Relaxed structures from a DFT study of interstitial H near the interface of pseudomorphic Si0.5Ge0.5 on Si(001)

They can include metastable forms and reference structures, such as a clean host or a free molecule. Learned potentials proposed many of the starting structures, and made any amorphous part.

A periodic cell (Ge120HSi360, charge +1), relaxed in HSE06:
481
Lattice="12.174 12.174 0 -12.174 12.174 0 0 0 33.1968" pbc="T T T"
Si -0.584 1.819 0.676
Ge -1.831 5.472 0.669
Ge 1.832 6.67 0.718
Si -6.711 7.969 0.689
Si 5.462 7.969 0.689
Ge -3.06 9.164 0.704
Ge 9.114 9.164 0.704
Ge 0.626 10.311 0.702
Si -7.907 11.574 0.728
Si 4.266 11.574 0.728
Ge -4.268 12.771 0.692
Ge 7.907 12.771 0.692
Si -0.584 13.992 0.676
Si -9.131 15.196 0.734
Si 3.043 15.196 0.734
Si -5.503 16.441 0.672
Si 6.671 16.441 0.673
Ge -1.831 17.646 0.668
Ge 1.832 18.844 0.718
Ge 0.627 22.485 0.702
Ge -1.178 3.629 2.1
Si 2.412 4.815 2.112
Ge -6.102 6.113 2.052
Ge 6.071 6.113 2.05
Ge -2.389 7.319 2.131
Si 1.227 8.497 2.125
Si -7.282 9.767 2.096
Si 4.892 9.766 2.096
Si -3.698 10.964 2.127
Si 8.476 10.963 2.127
Ge -12.15 12.196 2.112
Ge 0.024 12.196 2.112
Si -8.522 13.382 2.112
Si 3.651 13.383 2.112
Ge -4.928 14.628 2.108
Ge 7.246 14.629 2.109
Ge -1.179 15.803 2.099
Si 2.411 16.989 2.112
Ge -2.389 19.493 2.13
Si 1.227 20.671 2.125
Si 0.626 4.259 3.52
Ge 4.228 5.476 3.498
Ge -4.278 6.733 3.526
Si -0.537 7.88 3.519
Ge -9.118 9.153 3.507
Ge 3.056 9.153 3.508
Si -5.495 10.367 3.51
Si 6.679 10.366 3.51
Ge -1.859 11.559 3.508
Ge 10.315 11.558 3.508
Si -10.311 12.791 3.514
Si 1.863 12.792 3.513
Si -6.733 13.965 3.517
Si 5.441 13.966 3.517
Ge -3.05 15.218 3.521
Ge 9.124 15.218 3.522
Si 0.625 16.433 3.52
Ge 4.227 17.651 3.498
Ge -4.279 18.907 3.525
Si -0.538 20.054 3.518
Ge 1.222 2.429 4.942
Si 0.024 6.066 4.885
Si 3.645 7.307 4.898
Si -4.892 8.568 4.893
Si 7.282 8.567 4.893
Ge -1.182 9.703 4.904
Si -9.708 11.009 4.902
Si 2.466 11.009 4.901
Si -6.096 12.174 4.897
Si 6.077 12.174 4.897
Ge 1.221 14.604 4.942
Ge -7.315 15.794 4.941
Ge 4.859 15.794 4.941
Si 0.022 18.24 4.885
Si 3.644 19.483 4.897
Ge -1.182 21.876 4.904
Ge -3.68 4.876 4.964
Ge -2.453 13.388 4.992
Ge 9.721 13.388 4.991
Ge -3.682 17.05 4.962
Ge -1.781 5.48 6.345
Ge 1.843 6.662 6.31
Ge -6.703 7.908 6.285
Ge 5.471 7.905 6.287
Ge -3.055 9.093 6.319
Ge 0.644 10.427 6.33
Si -7.909 11.601 6.274
Si 4.264 11.601 6.273
Si -4.331 12.794 6.326
Si 7.843 12.794 6.325
Ge -1.783 17.654 6.342
Ge 1.841 18.837 6.308
Ge -3.055 21.265 6.318
Ge 0.644 22.599 6.331
Si -0.6 1.818 6.374
Si 3.035 3.058 6.364
Si -0.601 13.992 6.374
Si 3.033 15.233 6.364
Si -5.492 16.393 6.352
Si 6.682 16.395 6.352
Si -1.182 3.629 7.721
Si 2.463 4.852 7.745
Ge 1.202 8.53 7.729
Ge -7.324 9.783 7.696
Ge 4.849 9.781 7.695
Ge -3.625 10.992 7.719
Ge 8.549 10.991 7.716
Ge -8.518 13.392 7.742
Ge 3.654 13.392 7.741
Si -4.916 14.59 7.714
Si 7.258 14.591 7.712
Si -1.186 15.803 7.719
Si 2.461 17.028 7.743
Ge -6.095 18.226 7.75
Ge 6.079 18.229 7.747
Ge 1.2 20.701 7.732
Si 0.007 0.044 7.782
Si -2.456 7.283 7.753
Si 0.006 12.218 7.782
Si -2.457 19.455 7.753
Si 4.244 5.444 9.15
Si -4.255 6.7 9.116
Ge -5.476 10.374 9.146
Ge 6.699 10.373 9.144
Si -1.794 11.552 9.137
Si 10.38 11.551 9.134
Si -6.692 14.043 9.144
Si 5.481 14.045 9.141
Ge -3.048 15.191 9.072
Ge 9.126 15.193 9.069
Ge 0.624 16.418 9.15
Si 4.242 17.622 9.145
Si -4.254 18.869 9.118
Ge 0.629 4.24 9.155
Ge -0.648 7.912 9.173
Ge -9.142 9.157 9.175
Ge 3.033 9.155 9.175
Si -10.356 12.798 9.157
Si 1.817 12.799 9.157
Ge -0.651 20.08 9.176
Ge -3.659 4.877 10.505
Si -1.261 9.759 10.548
Si -9.773 11.004 10.531
Si 2.399 11.002 10.53
Ge -2.438 13.359 10.547
Ge 9.738 13.361 10.542
Si -7.343 15.817 10.534
Si 4.828 15.82 10.527
Ge -3.66 17.046 10.511
Si -1.261 21.931 10.546
Si 1.269 2.418 10.57
Si 0.042 6.087 10.55
Ge 3.659 7.266 10.577
Ge -4.861 8.502 10.559
Ge 7.312 8.5 10.557
Ge -6.066 12.242 10.573
Ge 6.106 12.242 10.569
Si 1.258 14.595 10.562
Si 0.034 18.255 10.557
Ge 3.659 19.441 10.577
Ge -1.801 5.513 11.926
Si 9.124 9.185 11.949
Ge 0.584 10.369 11.932
Ge -7.961 11.609 11.947
Ge 4.214 11.608 11.944
Si 3.041 15.236 11.942
Ge 6.663 16.407 11.941
Ge -1.803 17.668 11.941
Ge 0.583 22.542 11.929
Ge -0.571 1.809 11.965
Si 3.052 3.052 11.958
Si 1.822 6.638 11.965
Si -6.684 7.888 11.963
Si 5.492 7.883 11.964
Si -3.051 9.194 11.953
Si -4.239 12.798 12.007
Si 7.935 12.801 11.999
Ge -0.572 13.982 11.968
Ge -5.507 16.396 11.951
Si 1.819 18.813 11.961
Ge 1.216 8.487 13.334
Ge -7.286 9.732 13.334
Ge 4.882 9.727 13.333
Si 8.56 10.987 13.34
Si 3.622 13.443 13.327
Ge 1.218 20.663 13.333
Ge -1.2 3.679 13.383
Si 2.437 4.85 13.361
Ge 6.056 6.077 13.409
Ge -2.482 7.352 13.357
Si -3.614 10.987 13.353
Si -0.02 12.154 13.385
Si -8.526 13.438 13.351
Si -4.842 14.599 13.375
Si 7.333 14.608 13.358
Ge -1.217 15.831 13.407
Si 2.43 17.027 13.358
Ge 6.056 18.256 13.408
Ge -2.484 19.519 13.359
Si -0.014 24.329 13.383
Si -3.07 3.11 14.738
Si 10.353 11.549 14.745
Ge -10.346 12.792 14.743
Ge 1.824 12.794 14.743
Ge 5.453 14.045 14.732
Si 0.64 4.28 14.76
Si 4.213 5.451 14.794
Si -4.268 6.678 14.784
Ge -0.633 7.954 14.801
Ge 3.062 9.075 14.792
Ge -5.44 10.386 14.766
Ge 6.742 10.377 14.755
Si -1.821 11.56 14.757
Ge -6.692 14.008 14.776
Si -3.076 15.239 14.777
Si 0.637 16.451 14.757
Si 4.206 17.637 14.787
Si -4.265 18.837 14.787
Ge -0.632 20.122 14.798
Ge 3.064 21.253 14.788
Si 6.01 12.189 16.127
Ge 9.778 13.44 16.095
Ge 1.224 2.47 16.191
Si -3.657 4.883 16.161
Ge 0.013 6.076 16.192
Si 3.651 7.247 16.195
Ge -4.858 8.504 16.191
Ge 7.302 8.49 16.192
Si -1.232 9.791 16.189
Ge 2.438 10.949 16.199
Ge -9.725 10.953 16.199
Si -6.09 12.182 16.196
Ge -2.452 13.394 16.16
Ge 1.216 14.644 16.192
Si -7.31 15.847 16.177
Si 4.852 15.86 16.173
Si -3.661 17.036 16.167
Ge 0.013 18.244 16.194
Si 3.653 19.429 16.197
Si -1.217 21.966 16.19
Si 7.781 13.098 17.326
Si -5.483 16.441 17.538
Si 6.675 16.495 17.522
Si -0.614 1.844 17.589
Si -1.852 5.466 17.558
Si 1.847 6.696 17.588
Si -6.724 7.91 17.564
Si 5.45 7.88 17.571
Si -3.019 9.146 17.573
Si 0.579 10.352 17.575
Si -7.884 11.576 17.579
Si 4.278 11.575 17.586
Si -4.286 12.776 17.568
Si -0.619 13.997 17.577
Si -9.094 15.233 17.576
Si 3.073 15.236 17.572
Si -1.844 17.599 17.556
Si 1.849 18.87 17.586
Si -2.987 21.229 17.551
Si 0.592 22.523 17.574
H 8.189 11.84 18.209
Si 0.006 0.004 18.923
Si -1.227 3.664 18.934
Si 2.447 4.87 18.94
Si -6.094 6.109 18.931
Si -2.426 7.305 18.919
Si 1.212 8.525 18.925
Si -7.306 9.739 18.927
Si 4.863 9.721 18.916
Si -3.658 10.958 18.929
Si -0.008 12.176 18.933
Si -8.509 13.399 18.929
Si 3.652 13.402 18.928
Si -4.878 14.615 18.912
Si 7.267 14.701 18.941
Si -1.227 15.806 18.94
Si 2.445 17.044 18.942
Si -6.086 18.246 18.929
Si -2.408 19.42 18.935
Si 1.218 20.697 18.929
Si 8.624 10.649 19.161
Si -3.043 3.049 20.29
Si 0.61 4.262 20.287
Si 4.267 5.474 20.3
Si -4.256 6.702 20.28
Si -0.606 7.905 20.289
Si -9.132 9.137 20.288
Si 3.035 9.137 20.288
Si -5.478 10.339 20.289
Si 6.645 10.294 20.35
Si -1.834 11.568 20.291
Si -10.341 12.789 20.285
Si 1.823 12.785 20.285
Si -6.69 14.006 20.292
Si 5.467 14.003 20.293
Si -3.057 15.209 20.29
Si 0.608 16.429 20.286
Si 4.267 17.652 20.298
Si -4.259 18.854 20.286
Si -0.594 20.065 20.293
Si 10.409 11.569 20.352
Si 1.216 2.436 21.645
Si -3.655 4.876 21.649
Si 3.651 7.306 21.646
Si -1.22 9.736 21.642
Si -9.737 10.96 21.648
Si 2.432 10.962 21.647
Si -6.085 12.172 21.643
Si 1.215 14.607 21.648
Si 3.654 19.482 21.649
Si 0.003 6.084 21.65
Si -4.866 8.519 21.651
Si 7.305 8.476 21.686
Si 6.091 12.18 21.655
Si -2.443 13.388 21.652
Si 9.723 13.398 21.664
Si -7.302 15.824 21.658
Si 4.871 15.828 21.661
Si -3.653 17.034 21.652
Si 0.009 18.247 21.658
Si -1.195 21.88 21.677
Si -0.608 1.829 23.008
Si 3.041 3.043 23.008
Si -1.825 5.477 23.007
Si 1.827 6.696 23.008
Si -6.693 7.913 23.008
Si 5.465 7.895 23.028
Si -3.041 9.128 23.008
Si 0.604 10.349 23.003
Si -7.91 11.568 23.005
Si 4.257 11.566 23.006
Si -4.264 12.776 23.011
Si 7.91 12.777 23.023
Si -0.613 14 23.006
Si 3.04 15.216 23.009
Si -5.477 16.431 23.016
Si 6.699 16.436 23.014
Si -1.825 17.646 23.009
Si 1.833 18.867 23.012
Si -3.04 21.294 23.023
Si 0.626 22.516 23.024
Si -1.219 3.653 24.369
Si 2.434 4.869 24.366
Si -6.087 6.088 24.37
Si -2.434 7.303 24.367
Si 1.215 8.524 24.363
Si -7.303 9.74 24.363
Si 4.87 9.739 24.366
Si 8.522 10.95 24.376
Si -3.652 10.952 24.368
Si -0.004 12.174 24.364
Si 12.17 12.173 24.368
Si -8.523 13.391 24.364
Si 3.651 13.392 24.367
Si -4.868 14.603 24.369
Si 7.304 14.61 24.373
Si -1.217 15.823 24.369
Si 2.437 17.041 24.37
Si -6.09 18.248 24.382
Si -2.431 19.467 24.377
Si 1.225 20.688 24.377
Si -3.041 3.04 25.73
Si 0.608 4.265 25.726
Si 4.256 5.47 25.733
Si -4.259 6.693 25.727
Si -0.609 7.915 25.726
Si -9.124 9.129 25.727
Si 3.041 9.132 25.721
Si -5.479 10.344 25.724
Si 6.693 10.343 25.729
Si -1.828 11.564 25.727
Si 10.348 11.564 25.732
Si -10.349 12.786 25.723
Si 1.823 12.785 25.722
Si -6.697 13.998 25.724
Si 5.477 13.999 25.726
Si -3.042 15.212 25.728
Si 0.608 16.437 25.727
Si 4.263 17.649 25.728
Si -4.26 18.863 25.733
Si -0.606 20.085 25.733
Si 1.218 2.439 27.082
Si -3.652 4.866 27.087
Si -0.001 6.09 27.087
Si 3.647 7.304 27.079
Si -4.871 8.519 27.084
Si 7.303 8.517 27.086
Si -1.22 9.74 27.086
Si -9.739 10.959 27.078
Si 2.434 10.959 27.078
Si -6.089 12.171 27.08
Si 6.086 12.172 27.083
Si -2.434 13.389 27.089
Si 9.74 13.39 27.091
Si 1.219 14.612 27.083
Si -7.304 15.819 27.088
Si 4.872 15.823 27.086
Si -3.651 17.035 27.09
Si 0.001 18.26 27.091
Si 3.652 19.475 27.083
Si -1.219 21.912 27.09
Si -0.604 1.827 28.444
Si 3.044 3.044 28.444
Si -1.827 5.477 28.445
Si 1.825 6.701 28.444
Si -6.697 7.904 28.438
Si 5.473 7.905 28.436
Si -3.049 9.132 28.445
Si 9.126 9.131 28.447
Si 0.611 10.353 28.437
Si -7.915 11.565 28.438
Si 4.258 11.565 28.438
Si -4.266 12.781 28.441
Si 7.908 12.781 28.444
Si -0.604 14 28.443
Si 3.045 15.219 28.442
Si -5.479 16.427 28.447
Si 6.697 16.428 28.447
Si -1.826 17.648 28.447
Si 1.828 18.873 28.446
Si 0.613 22.527 28.439
Si -1.214 3.65 29.804
Si 2.44 4.874 29.8
Si 6.079 6.08 29.799
Si -2.445 7.302 29.8
Si 1.218 8.532 29.799
Si -7.307 9.733 29.787
Si 4.867 9.733 29.787
Si -3.656 10.96 29.803
Si 8.518 10.96 29.805
Si -12.161 12.178 29.801
Si 0.013 12.177 29.801
Si -8.524 13.39 29.799
Si 3.65 13.391 29.799
Si -4.875 14.599 29.808
Si 7.299 14.601 29.809
Si -1.213 15.822 29.805
Si 2.441 17.047 29.802
Si 6.081 18.254 29.8
Si -2.444 19.475 29.802
Si 1.219 20.705 29.799
Si -0.614 7.919 31.145
Si -1.819 11.573 31.148
Si 10.356 11.573 31.149
Si -0.613 20.092 31.146
Si 0.621 4.254 31.157
Si 4.26 5.479 31.171
Si -4.275 6.694 31.16
Si -9.124 9.133 31.157
Si 3.049 9.134 31.157
Si -5.491 10.348 31.151
Si 6.682 10.348 31.152
Si -10.336 12.779 31.172
Si 1.838 12.779 31.171
Si -6.71 14.001 31.167
Si 5.464 14.001 31.168
Si -3.043 15.209 31.157
Si 9.132 15.21 31.158
Si 0.621 16.427 31.158
Si 4.261 17.653 31.172
Si -4.277 18.868 31.159
Si 1.238 2.435 32.531
Si -3.689 4.853 32.503
Si 0.006 6.091 32.484
Si 3.668 7.319 32.52
Si -4.897 8.523 32.51
Si 7.277 8.523 32.51
Si -1.22 9.747 32.495
Si -9.7 10.957 32.528
Si 2.474 10.958 32.528
Si -6.12 12.164 32.513
Si 6.054 12.164 32.513
Si -2.406 13.394 32.517
Si 9.768 13.395 32.518
Si 1.238 14.608 32.532
Si -7.33 15.821 32.537
Si 4.845 15.821 32.538
Si -3.69 17.027 32.502
Si 0.006 18.265 32.484
Si 3.669 19.493 32.521
Si -1.219 21.92 32.495
